Relaxed surfaces of MgNi2Si2 (I4/mmm)

Miller indices refer to the conventional cell with roughly a = 3.8 Å, c = 9.5 Å. A slab's termination, or an adsorbate's site, needn't be the most stable one. Unless it was free, the lattice is the bulk crystal's, which may come from another functional.

A (103) slab (6 Mg, 12 Ni and 12 Si atoms), relaxed in r2SCAN:
30
Lattice="3.8121 0 0 -1.9061 7.4405 0 0 0 27.7351" pbc="T T F"
Si -0.001 6.74 7.413
Ni 1.905 1.544 7.474
Si -0.002 2.416 8.02
Mg 1.905 4.626 8.002
Ni -0.001 0.084 8.328
Ni 0 6.054 9.579
Si -0.001 3.786 9.917
Mg 1.906 1.623 10.215
Si 1.906 6.826 10.495
Ni 1.905 4.586 10.834
Ni 0 3.102 12.072
Si 0 0.856 12.295
Mg 0 6.099 12.646
Si 1.906 3.884 12.985
Ni 1.906 1.635 13.272
Ni 0 0.179 14.464
Si 1.906 5.37 14.75
Mg 0 3.156 15.089
Si 1.906 0.958 15.44
Ni 0 6.153 15.663
Ni 1.907 4.669 16.901
Si 1.906 2.428 17.241
Mg 0 0.191 17.52
Si 0.001 5.468 17.818
Ni 0 3.2 18.156
Ni 1.907 1.73 19.407
Mg 1.907 4.628 19.733
Si 0.002 6.839 19.715
Ni 0.001 0.27 20.261
Si 0.001 2.515 20.322

A (001) slab (6 Mg, 12 Ni and 12 Si atoms), relaxed in r2SCAN:
30
Lattice="5.3911 0 0 0 5.3911 0 0 0 28.6021" pbc="T T F"
Mg 0 0 7.709
Si 2.696 0 8.329
Si 0 2.696 8.325
Ni 1.356 1.357 9.568
Ni 4.035 1.357 9.568
Ni 1.356 4.035 9.568
Ni 4.035 4.035 9.568
Si 0 0 10.752
Si 2.696 2.696 10.76
Mg 2.696 0 11.971
Mg 0 2.696 11.976
Si 0 0 13.077
Si 2.696 2.696 13.078
Ni 1.347 1.348 14.301
Ni 4.044 1.348 14.301
Ni 1.347 4.043 14.301
Ni 4.044 4.043 14.301
Si 2.696 0 15.524
Si 0 2.696 15.525
Mg 0 0 16.626
Mg 2.696 2.696 16.631
Si 2.696 0 17.842
Si 0 2.696 17.851
Ni 1.356 1.339 19.035
Ni 4.035 1.339 19.035
Ni 1.356 4.052 19.035
Ni 4.035 4.052 19.035
Si 0 0 20.277
Si 2.696 2.696 20.273
Mg 0 2.696 20.893

A (104) slab (11 Mg, 22 Ni and 22 Si atoms), relaxed in r2SCAN with the first 20 atoms held:
55
Lattice="3.8121 0 0 0 17.977 0 0 0 25.4732" pbc="T T F"
Ni 0 7.92 11.222
Si 0 10.183 11.247
Mg 1.906 12.415 11.222
Si 0 14.647 11.198
Ni 0 16.909 11.222
Mg 0 1.809 12.232
Si 1.906 4.041 12.208
Ni 1.906 6.304 12.232
Ni 1.906 15.292 12.232
Si 1.906 17.554 12.256
Ni 0 4.687 13.241
Mg 1.906 9.181 13.241
Si 0 11.413 13.217
Ni 0 13.675 13.241
Si 0 6.949 13.266
Si 1.906 0.808 14.227
Ni 1.906 3.07 14.251
Ni 1.906 12.059 14.251
Si 1.906 14.321 14.275
Mg 0 16.553 14.251
Si 0 3.227 7.136
Ni 0 5.426 7.501
Mg 1.906 1.209 7.616
Si 1.906 6.231 8.12
Ni 1.906 3.877 8.181
Si 1.906 10.546 8.184
Mg 0 8.372 8.445
Ni 1.906 12.754 8.498
Si 0 13.544 9.142
Si 0 17.845 9.083
Ni 0 2.215 9.207
Ni 0 11.194 9.194
Mg 1.906 15.743 9.405
Ni 1.906 0.545 10.229
Si 1.906 2.819 10.213
Mg 0 5.093 10.222
Si 1.906 7.277 10.195
Ni 1.906 9.565 10.226
Mg 1.906 5.851 15.242
Ni 0 1.396 15.261
Si 0 3.69 15.279
Si 0 8.148 15.262
Ni 0 10.405 15.25
Mg 0 13.225 16.028
Ni 1.906 8.747 16.263
Si 1.906 11.01 16.268
Si 1.906 15.417 16.336
Ni 1.906 17.777 16.297
Ni 0 16.212 16.971
Mg 1.906 2.573 17.05
Ni 0 7.024 17.235
Si 0 0.439 17.33
Si 0 4.687 17.381
Ni 1.906 5.495 17.997
Si 1.906 7.688 18.198

A (105) slab (14 Mg, 28 Ni and 28 Si atoms), relaxed in r2SCAN:
70
Lattice="7.6242 0 0 -1.9061 10.6532 0 0 0 26.2449" pbc="T T F"
Si 1.942 2.399 7.375
Si 5.683 2.4 7.372
Mg 0 0.311 7.632
Ni 1.908 4.552 7.901
Ni 5.717 4.554 7.897
Ni -0.001 2.933 8.412
Ni 3.813 2.946 8.471
Si 0 5.261 8.621
Si 3.813 5.273 8.63
Si 0.008 9.502 9.004
Si 3.806 9.501 9.004
Mg 1.906 7.336 9.136
Mg 5.719 7.339 9.148
Ni 1.923 1.131 9.223
Ni 5.701 1.13 9.22
Ni 1.907 10.008 10.13
Ni 5.719 10.019 10.177
Si -0.001 1.625 10.284
Si 3.813 1.607 10.305
Mg 1.915 3.911 10.578
Mg 5.71 3.91 10.573
Si -0.002 6.056 10.815
Si 3.814 6.069 10.822
Ni 0.002 8.325 10.99
Ni 3.811 8.336 10.997
Ni 1.905 6.6 11.908
Ni 5.72 6.585 11.922
Si 5.722 8.836 12.091
Si 1.904 8.853 12.084
Mg 1.904 0.43 12.258
Mg 5.72 0.429 12.258
Si -0.001 2.645 12.371
Si 3.813 2.639 12.387
Ni 0 4.888 12.758
Ni 3.812 4.889 12.761
Ni 1.906 3.199 13.484
Ni 5.718 3.199 13.487
Si 1.905 5.448 13.858
Si 5.719 5.442 13.874
Mg -0.002 7.659 13.987
Mg 3.814 7.658 13.987
Si 1.909 9.888 14.161
Si 5.715 9.905 14.154
Ni -0.002 1.502 14.323
Ni 3.813 1.487 14.337
Ni 0.001 10.405 15.247
Ni 3.81 10.415 15.255
Si 1.904 2.019 15.423
Si 5.72 2.031 15.43
Mg 0.009 4.177 15.672
Mg 3.803 4.176 15.667
Si 1.905 6.48 15.939
Si 5.719 6.463 15.961
Ni 1.905 8.732 16.115
Ni 5.717 8.722 16.068
Ni 0.017 6.958 17.025
Ni 3.795 6.957 17.022
Mg -0.001 0.748 17.096
Mg 3.812 0.751 17.109
Si 0.006 9.24 17.241
Si 3.804 9.238 17.241
Si 1.905 2.814 17.615
Si 5.718 2.826 17.624
Ni 1.905 5.141 17.774
Ni 5.719 5.154 17.833
Ni 0.001 3.534 18.347
Ni 3.81 3.535 18.344
Mg 5.718 7.777 18.613
Si 0.035 5.688 18.873
Si 3.776 5.688 18.869

A (102) slab (14 Mg, 28 Ni and 28 Si atoms), relaxed in r2SCAN:
70
Lattice="7.6242 0 0 0 12.1978 0 0 0 24.7349" pbc="T T F"
Ni 5.716 1.734 7.48
Ni 1.909 1.946 7.548
Mg 1.905 4.777 7.601
Si 7.541 2.838 7.823
Si 3.898 2.851 7.82
Si 5.71 11.75 7.853
Si 1.915 11.913 7.851
Ni 3.816 0.596 8.62
Ni 7.621 0.575 8.591
Mg 0.004 9.887 8.831
Mg 3.809 9.877 8.83
Ni 0 6.778 8.926
Ni 3.813 6.785 8.935
Si 1.904 7.754 9.254
Si 5.72 7.785 9.295
Si 3.914 4.596 9.39
Si 7.522 4.588 9.386
Mg 5.706 2.519 10.114
Mg 1.921 2.594 10.147
Ni 1.905 5.54 10.134
Ni 1.914 11.632 10.11
Ni 5.709 11.663 10.128
Ni 5.72 5.656 10.236
Si 0.009 0.385 10.844
Si 3.802 0.404 10.88
Si 1.907 9.464 10.864
Si 5.717 9.5 10.883
Ni 7.615 4.406 11.647
Mg 3.819 7.435 11.622
Mg 7.618 7.44 11.621
Ni 0.012 10.463 11.594
Ni 3.801 10.471 11.603
Ni 3.823 4.398 11.658
Si 3.814 2.224 12.322
Si 7.621 2.221 12.26
Si 1.904 5.35 12.413
Si 5.722 5.353 12.475
Mg 1.899 0.14 13.113
Mg 5.725 0.135 13.114
Ni 1.895 3.176 13.077
Ni 5.728 3.168 13.087
Ni 1.918 9.301 13.132
Ni 5.706 9.309 13.141
Si 1.916 7.17 13.855
Si 5.709 7.189 13.891
Si 0.001 10.272 13.852
Si 3.811 10.308 13.871
Ni 7.622 1.919 14.499
Ni 3.814 2.034 14.601
Mg 3.797 4.98 14.588
Mg 0.013 5.056 14.621
Ni 0.009 8.109 14.607
Ni 3.804 8.14 14.625
Si 1.804 2.978 15.344
Si 5.821 2.986 15.349
Si 7.622 11.987 15.44
Si 3.814 12.018 15.481
Ni 1.905 0.789 15.8
Ni 5.719 0.796 15.809
Mg 1.909 9.895 15.905
Mg 5.714 9.885 15.904
Ni 1.902 6.978 16.115
Ni 5.721 6.999 16.144
Si 1.82 4.723 16.915
Si 5.802 4.736 16.912
Si 3.803 7.859 16.884
Si 0.008 8.022 16.881
Mg 3.813 2.798 17.134
Ni 3.809 5.628 17.187
Ni 0.002 5.841 17.255

A (114) slab (6 Mg, 12 Ni and 12 Si atoms), relaxed in r2SCAN:
30
Lattice="5.3911 0 0 2.6956 7.1923 0 0 0 25.0683" pbc="T T F"
Si 5.738 5.304 7.948
Mg 5.63 1.824 8.101
Ni 3.986 0.067 8.546
Si 2.754 5.62 8.695
Si 2.905 1.98 8.769
Ni 4.202 3.996 8.97
Ni 1.551 3.722 9.067
Mg 5.203 6.475 10.31
Si 8.002 7.138 10.588
Ni 1.399 1.736 10.677
Ni 4.073 1.803 10.725
Si 5.472 3.567 10.788
Mg 2.742 4.348 11.59
Si 2.695 1.488 12.482
Ni 6.813 6.829 12.549
Ni 3.969 6.907 12.52
Si 5.392 5.056 12.586
Mg 5.345 2.195 13.478
Si 2.615 2.976 14.28
Ni 4.014 4.74 14.344
Ni 6.688 4.807 14.392
Si 2.78 6.597 14.48
Mg 2.884 0.068 14.758
Ni 1.144 2.821 16.001
Ni 3.885 2.547 16.099
Si 5.182 4.564 16.3
Si 5.332 0.923 16.374
Ni 4.101 6.476 16.522
Mg 2.457 4.719 16.968
Si 2.349 1.239 17.12
